Relaxed surfaces of KCuIn2Se4 (Cmcm)

Miller indices refer to the conventional cell with roughly a = 4.0 Å, b = 13.6 Å, c = 13.9 Å. A slab's termination, or an adsorbate's site, needn't be the most stable one. Unless it was free, the lattice is the bulk crystal's, which may come from another functional.

A (001) slab (4 Cu, 8 In, 4 K and 16 Se atoms), relaxed in r2SCAN+rVV10 with the first 10 atoms held:
32
Lattice="7.0727 0 0 -2.23 7.6233 0 0 0 30.026" pbc="T T F"
Se 3.427 1.002 13.436
Se 2.312 4.814 13.436
In 1.196 2.419 14.162
In 0.081 6.23 14.162
Se 0 0 15.013
Se -1.115 3.812 15.013
In 4.762 1.393 15.864
In 3.647 5.204 15.864
Se 2.531 2.809 16.59
Se 1.416 6.621 16.59
Se 0.084 0.202 7.977
Se 1.72 4.864 8.686
In 1.185 2.271 9.042
In -0.046 6.732 8.973
Se 3.626 1.342 9.263
Cu 0.668 4.195 10.787
Cu 2.279 0.644 11.231
K 3.251 7.043 11.175
Se -0.79 5.966 11.536
Se 0.248 2.026 11.652
K 4.459 3.39 11.663
K 1.499 0.422 18.363
Se 5.71 1.785 18.374
Se 4.518 5.469 18.49
Cu 3.679 3.168 18.795
K 0.476 4.392 18.851
Cu 3.06 7.24 19.239
Se 2.332 2.47 20.763
In 4.773 1.541 20.984
In 3.773 4.703 21.053
Se 2.008 6.571 21.34
Se 5.874 3.609 22.049

A (001) slab (2 Cu, 4 In, 2 K and 8 Se atoms), relaxed in r2SCAN+rVV10 with the first 6 atoms held:
16
Lattice="3.9714 0 0 1.9857 6.7882 0 0 0 27.9866" pbc="T T F"
Se 1.986 0.914 12.974
Cu 3.971 2.198 12.974
K 1.986 5.227 12.974
Se 3.971 3.571 15.013
In 1.986 1.827 15.739
Se 0 0 16.59
Se 1.986 3.54 7.491
In 3.971 4.973 8.609
Se 3.971 0.085 9.351
In 1.986 2.02 9.737
Se 3.971 3.537 10.9
In 3.971 5.005 17.479
Se 1.986 3.186 18.156
K 3.971 1.382 19.841
Cu 1.986 4.662 20.052
Se 3.971 5.746 20.239

A (011) slab (12 Cu, 24 In, 12 K and 48 Se atoms), relaxed in r2SCAN+rVV10 with the first 36 atoms held:
96
Lattice="7.9427 0 0 0 19.839 0 0 0 30.4093" pbc="T T F"
Se 1.986 4.645 12.73
Se 5.957 4.645 12.73
Se 0 14.565 12.73
Se 3.971 14.565 12.73
In 0 6.516 13.48
In 3.971 6.516 13.48
Cu 1.986 0.504 13.602
Cu 5.957 0.504 13.602
Se 1.986 17.917 13.997
Se 5.957 17.917 13.997
K 0 10.859 14.066
K 3.971 10.859 14.066
Se 1.986 8.239 14.254
Se 5.957 8.239 14.254
Se 0 1.383 14.538
Se 3.971 1.383 14.538
In 1.986 15.195 14.644
In 5.957 15.195 14.644
In 0 18.58 15.765
In 3.971 18.58 15.765
Se 1.986 12.554 15.871
Se 5.957 12.554 15.871
Se 0 5.697 16.155
Se 3.971 5.697 16.155
K 1.986 3.077 16.343
K 5.957 3.077 16.343
Se 0 15.858 16.413
Se 3.971 15.858 16.413
Cu 0 13.432 16.807
Cu 3.971 13.432 16.807
In 1.986 7.42 16.93
In 5.957 7.42 16.93
Se 0 9.291 17.68
Se 3.971 9.291 17.68
Se 1.986 19.21 17.68
Se 5.957 19.21 17.68
Se 0.157 0.369 7.581
Se 4.126 3.069 7.884
Se 1.975 9.926 8.051
In 1.912 1.929 8.645
In 6.355 1.934 8.629
Cu 3.971 16.025 8.712
Cu 0.024 16.052 8.692
K 1.889 6.604 8.789
Se 3.96 13.591 8.977
Se 7.94 13.609 8.973
Se 0.181 3.852 9.277
Se 5.967 16.849 9.445
Se 1.999 16.914 9.434
K 5.655 5.668 9.637
In 0.284 11.066 9.668
In 3.665 11.051 9.676
In 5.954 14.415 10.685
In 1.98 14.489 10.687
Se 5.946 10.986 10.97
Se 7.902 7.637 11.064
Se 3.828 7.712 11.086
Se 2.154 1.151 11.171
Se 5.955 1.206 11.168
K 0.009 18.41 11.398
K 4 18.241 11.502
Cu 5.895 8.722 11.65
Cu 1.864 8.927 11.706
Se 1.973 11.372 11.665
In 0.071 2.846 12.001
In 3.989 2.817 12.311
In 5.975 11.117 18.102
In 2.057 11.099 18.398
Se 3.958 2.563 18.744
Cu 3.852 5.008 18.7
Cu 7.877 5.214 18.762
K 5.987 15.534 18.908
K 1.997 15.365 19.011
Se 7.94 12.732 19.24
Se 4.141 12.787 19.237
Se 5.812 6.225 19.325
Se 1.944 6.297 19.344
Se 7.931 2.949 19.441
In 3.964 19.274 19.718
In 7.935 19.373 19.729
In 2.27 2.872 20.74
In 5.649 2.885 20.734
K 7.642 8.265 20.774
Se 0.013 16.932 20.956
Se 3.985 16.857 20.981
Se 2.166 10.085 21.123
Se 1.983 0.329 21.435
Se 5.935 0.344 21.434
K 3.873 7.336 21.618
Cu 2.01 17.727 21.716
Cu 5.958 17.747 21.696
In 0.396 12 21.78
In 3.897 12.004 21.764
Se 3.958 4.014 22.357
Se 6.109 10.861 22.523
Se 2.143 13.562 22.831

A (021) slab (8 Cu, 16 In, 8 K and 32 Se atoms), relaxed in r2SCAN+rVV10 with the first 20 atoms held:
64
Lattice="7.9427 0 0 1.9857 15.9795 0 0 0 27.8505" pbc="T T F"
Se 1.986 9.521 11.805
Se 5.957 9.521 11.805
In 1.986 12.31 12.032
In 5.957 12.31 12.032
In 3.971 4.43 12.268
In 7.943 4.43 12.268
Se 1.986 5.828 13.538
Se 5.957 5.828 13.538
K 1.986 0.273 13.925
K 5.957 0.273 13.925
Se 3.971 12.315 14.048
Se 7.943 12.315 14.048
K 3.971 8.378 14.17
K 7.943 8.378 14.17
Se 3.971 2.823 14.558
Se 7.943 2.823 14.558
In 1.986 4.221 15.828
In 5.957 4.221 15.828
In 1.986 12.321 16.063
In 5.957 12.321 16.063
K 1.72 6.636 7.756
K 2.037 13.136 7.789
Se 2.063 9.7 8.02
Se 6.065 8.919 8.189
Se 2.434 0.195 8.282
Se 6.422 0.344 8.314
K 5.821 4.256 8.597
In 4.015 9.689 9.804
In 7.994 9.751 9.807
In 0.438 0.937 9.876
In 4.306 0.869 9.91
Cu 5.715 7.429 10.132
Se 3.734 6.139 10.215
Se 4.002 12.378 10.179
Se 7.922 12.422 10.161
Se 7.757 6.154 10.252
Cu 4.035 14.852 10.371
Cu 8.005 14.9 10.394
Cu 1.777 7.196 11.128
Se 1.709 2.74 11.185
Se 5.63 2.63 11.306
Se 2.042 15.064 11.809
Se 6.006 15.05 11.854
Se 6.012 15.031 15.947
Se 2.032 15.064 15.966
Se 2.039 9.552 16.41
Se 6.031 9.608 16.409
Cu 0.366 1.958 16.817
Cu 4.363 2.182 16.88
Se 7.267 5.622 17.506
In 4.036 15.074 17.647
In 7.992 15.129 17.656
Se 3.172 5.289 17.835
Cu 4.024 9.657 17.765
Cu 7.997 9.734 17.81
Se 3.979 12.474 18.018
Se 7.959 12.491 18.012
Se 2.304 1.627 18.162
Se 6.255 1.706 18.203
In 2.304 7.677 18.413
In 6.258 7.79 18.494
K 0.614 3.804 19.807
Se 4.29 8.515 19.922
Se 8.334 8.493 19.918

A (131) slab (8 Cu, 16 In, 8 K and 32 Se atoms), relaxed in r2SCAN+rVV10 with the first 20 atoms held:
64
Lattice="9.0314 0 0 2.6195 14.7707 0 0 0 27.0254" pbc="T T F"
Se 9.096 11.544 11.528
Cu 8.553 2.025 11.774
In 6.476 12.186 12.01
Se 3.792 12.961 12.463
In 10.141 13.736 12.917
Cu 5.444 9.126 13.152
Se 7.521 14.378 13.399
Se 6.476 6.946 13.627
K 9.031 9.024 13.647
In 3.856 6.166 13.815
Se 3.17 8.996 13.785
Se 1.173 5.274 13.925
In 7.521 4.383 14.034
Se 8.207 1.552 14.065
K 2.347 1.524 14.203
Se 4.901 3.602 14.223
Se 6.476 10.94 14.451
Cu 5.933 1.422 14.698
In 3.856 11.582 14.933
Se 10.204 12.358 15.387
K 5.149 9.905 7.337
Se 2.564 8.082 7.503
Se 8.32 10.598 7.745
Se 4.401 3.513 7.875
Se 6.865 6.727 8.128
K 7.509 2.862 8.198
Se 2.846 12.399 8.195
Se 0.995 4.678 8.347
In 3.43 5.82 8.347
In 9.086 8.117 8.298
Cu 2.455 2.911 9.034
In 9.46 12.604 9.162
Se 6.442 13.38 9.579
Cu 6.983 10.991 9.701
In 3.793 14.029 9.943
Se 7.484 0.189 10.344
K 2.694 9.945 10.595
Se 1.72 1.671 10.821
In 6.819 6.966 10.808
Se 5.705 9.374 10.787
In 1.078 5.218 10.926
Se 9.394 7.747 10.903
K 4.948 2.171 11.127
Se 3.712 5.518 11.132
Se 7.641 4.24 11.334
Cu 2.335 7.915 15.629
In 7.473 13.211 15.84
Se 4.806 13.94 16.217
In 1.409 5.275 16.631
Se 3.967 6.331 16.634
Se 7.635 4.453 16.734
K 6.447 8.33 16.742
In 4.999 3.798 16.822
Se 5.508 0.906 17.057
Se 9.513 7.779 17.122
Cu 3.171 1.079 17.207
K 8.679 1.22 17.42
Se 4.039 10.343 17.397
Cu 2.006 9.377 17.608
Se 2.591 3.205 17.881
In 10.279 11.872 18.08
Se 7.458 11.833 18.178
In 4.861 12.59 18.484
Se 2.711 13.374 19.657
